Relaxed point defects in InBiO4 (P2/c)

Each is one defect in a periodic cell, named by the atoms that it adds and removes. Nearby atoms may have rearranged, and its site needn't be the most stable one. Unless it was free, the lattice is the bulk crystal's, which may come from another functional.

One Bi vacancy (Bi11In12O48, charge -4, atomic moments summing to 0.8 μB), loosely relaxed in r2SCAN:
71
Lattice="5.0627 -5.8759 -5.43 5.0627 5.8759 -5.43 4.7142 0 10.7507" pbc="T T T"
O 8.669 0.289 -7.766
Bi 10.067 -1.01 -6.916
In 7.565 1.801 -6.807
O 6.589 -2.269 -5.989
O 11.142 0.596 -5.856
O 6.291 3.379 -5.853
O 6.102 0.54 -5.826
O 8.962 -0.645 -5.043
O 8.599 2.261 -4.99
In 7.454 4.123 -4.216
In 7.518 -1.916 -4.111
Bi 10.001 1.032 -4.124
Bi 5.035 1.177 -4.084
O 6.29 -0.355 -3.206
O 6.332 2.488 -3.175
O 11.132 -0.587 -3.139
O 6.349 5.406 -2.954
O 6.126 -2.96 -2.884
O 8.867 0.619 -2.356
O 8.633 3.555 -2.404
O 8.608 -2.267 -2.27
O 3.967 0.54 -2.342
O 3.779 3.379 -2.316
O 3.481 -2.269 -2.179
Bi 5.154 -1.215 -1.601
In 7.367 -3.99 -1.534
Bi 9.958 -1.006 -1.396
In 2.504 1.801 -1.361
In 7.466 1.962 -1.449
O 6.189 0.512 -0.511
O 6.247 3.504 -0.458
O 11.216 -2.318 -0.445
O 1.402 0.289 -0.401
O 10.996 0.615 -0.391
O 6.192 -2.446 -0.316
O 13.501 -0.468 0.109
O 8.537 -3.595 0.289
O 3.967 -0.68 0.257
O 8.721 -0.596 0.312
O 8.576 2.306 0.383
O 3.549 2.231 0.478
Bi 4.992 0.947 1.198
In 7.393 -1.98 1.291
In 7.393 3.926 1.291
In 12.393 -1.752 1.367
Bi 9.794 0.947 1.385
O 11.236 2.232 2.103
O 6.21 2.306 2.2
O 6.247 -3.595 2.292
O 10.82 -0.68 2.326
O 6.066 -0.595 2.27
O 8.597 -2.448 2.894
O 8.701 -5.281 3.007
O 3.789 0.615 2.973
O 8.539 3.506 3.04
O 8.594 0.511 3.092
Bi 4.827 -1.006 3.978
In 7.319 1.963 4.033
In 7.419 -3.988 4.117
Bi 9.782 4.868 4.068
Bi 9.629 -1.216 4.183
O 6.177 -2.266 4.851
O 5.917 0.621 4.938
O 8.658 -2.957 5.466
O 3.652 -0.587 5.719
O 8.493 -0.352 5.787
O 8.455 2.491 5.757
In 7.267 -1.914 6.692
Bi 4.783 1.032 6.706
O 5.821 -0.646 7.623
O 6.187 2.259 7.571

One interstitial O atom (Bi12In12O49, charge -1, atomic moments summing to 0.9 μB), loosely relaxed in r2SCAN:
73
Lattice="5.0627 -5.8759 -5.43 5.0627 5.8759 -5.43 4.7142 0 10.7507" pbc="T T T"
O 8.911 0.535 -7.787
Bi 10.049 -1.053 -6.819
In 7.524 1.871 -6.822
O 6.405 -2.392 -5.863
O 11.158 0.554 -5.866
O 6.38 3.506 -5.883
O 6.255 0.513 -5.767
O 8.89 -0.609 -5.08
O 8.664 2.314 -5.056
Bi 5.032 -4.863 -4.079
In 7.516 -1.933 -4.1
Bi 5.032 1.012 -4.077
Bi 9.982 1.028 -4.138
In 7.514 3.969 -4.138
O 6.321 -3.548 -3.168
O 11.126 -0.563 -3.17
O 6.338 2.334 -3.18
O 6.126 -0.614 -3.131
O 6.148 5.285 -3.123
O 3.815 0.521 -2.383
O 8.825 0.561 -2.415
O 8.627 3.54 -2.401
O 3.657 -2.391 -2.3
O 3.685 3.506 -2.284
O 8.465 -2.231 -2.231
In 7.472 -3.989 -1.414
Bi 4.958 -1.074 -1.392
Bi 9.955 -1.05 -1.434
In 7.484 1.905 -1.401
In 2.534 1.876 -1.344
O 6.04 0.562 -0.544
O 6.285 3.504 -0.477
O 6.221 -2.409 -0.445
O 11.209 -2.355 -0.447
O 1.159 0.534 -0.369
O 11.055 0.519 -0.429
O 9.067 2.527 -0.05
O 8.725 -0.585 0.281
O 13.703 -0.597 0.287
O 8.562 -3.553 0.37
O 3.845 -0.575 0.358
O 3.641 2.315 0.426
O 7.478 1.749 1.246
In 7.394 -1.937 1.287
In 12.324 -1.912 1.289
Bi 9.738 1.041 1.276
Bi 5.047 1.061 1.304
In 7.389 3.914 1.297
O 11.169 -3.561 2.211
O 6.209 -3.536 2.218
O 10.945 -0.578 2.239
O 11.133 2.31 2.157
O 6.093 -0.548 2.3
O 5.759 2.534 2.594
O 8.695 -5.313 3.025
O 8.54 -2.391 3.04
O 3.74 0.537 3.012
O 8.758 0.572 3.143
O 8.492 3.521 3.072
In 7.307 -3.988 3.995
Bi 9.819 -1.071 3.984
Bi 4.835 -1.035 4.001
In 7.304 1.907 3.981
Bi 9.796 4.829 3.977
O 6.291 -2.248 4.826
O 5.968 0.556 4.998
O 8.654 -0.616 5.725
O 8.457 -3.551 5.753
O 3.668 -0.577 5.752
O 8.442 2.33 5.77
In 7.262 -1.938 6.685
Bi 4.801 1.02 6.718
O 5.899 -0.606 7.671

Bi in place of one O atom (Bi13In12O47, charge +6, atomic moments summing to 0.8 μB), loosely relaxed in r2SCAN:
72
Lattice="5.0627 -5.8759 -5.43 5.0627 5.8759 -5.43 4.7142 0 10.7507" pbc="T T T"
O 9.003 0.725 -7.789
Bi 10.146 -0.978 -6.93
In 7.722 2.041 -6.628
O 6.39 0.523 -5.859
O 11.159 0.701 -5.935
O 6.446 3.533 -5.844
O 6.42 -2.444 -5.627
O 8.979 -0.418 -5.191
O 8.922 2.556 -5.004
Bi 5.148 0.991 -4.159
Bi 5.877 -4.277 -4.073
In 7.778 -1.636 -4.091
Bi 10.071 1.094 -4.119
In 7.566 4.058 -4.08
O 6.352 2.393 -3.257
O 6.24 5.435 -3.161
O 6.226 -0.591 -3.129
O 11.103 -0.521 -3.103
O 3.905 0.569 -2.454
O 3.837 -2.379 -2.39
O 8.843 0.583 -2.404
O 8.673 3.54 -2.336
O 8.472 -2.305 -2.16
O 3.61 3.6 -2.171
In 7.414 1.958 -1.486
Bi 4.994 -0.961 -1.431
Bi 9.945 -0.964 -1.358
In 2.658 1.843 -1.294
In 7.799 -4.149 -1.114
O 6.5 -2.325 -0.656
O 11.299 -2.297 -0.603
O 6.119 0.596 -0.454
O 6.195 3.527 -0.462
O 1.167 0.533 -0.411
O 11.089 0.735 -0.321
O 8.587 2.606 0.185
O 3.822 -0.498 0.272
O 8.727 -0.385 0.3
O 13.674 -0.918 0.413
O 8.8 -3.412 0.522
O 3.338 2.208 0.732
In 12.335 -2.411 1.275
In 7.521 -1.808 1.325
Bi 12.549 0.585 1.25
Bi 4.98 1.011 1.314
In 7.355 4.068 1.285
Bi 9.521 1.306 1.362
O 6.338 -3.449 2.117
O 11.057 -0.696 2.075
O 11.341 2.131 2.123
O 6.254 2.371 2.164
O 6.096 -0.552 2.29
O 11.138 -3.663 2.385
O 8.673 3.345 2.906
O 3.804 0.53 3.02
O 8.638 -5.421 3.073
O 8.671 -2.322 3.064
O 8.721 0.477 3.056
In 7.406 -3.834 3.863
In 7.28 1.85 3.939
Bi 4.917 -1.062 4.035
Bi 10.004 -1.086 3.984
Bi 9.792 4.772 4.021
O 6.267 -2.338 4.947
O 6.002 0.538 5.048
O 8.517 2.195 5.629
O 8.798 -0.631 5.658
O 3.602 -0.433 5.669
O 8.536 -3.75 5.787
In 7.37 -1.778 6.666
Bi 4.829 0.927 6.814
O 5.891 -0.701 7.698
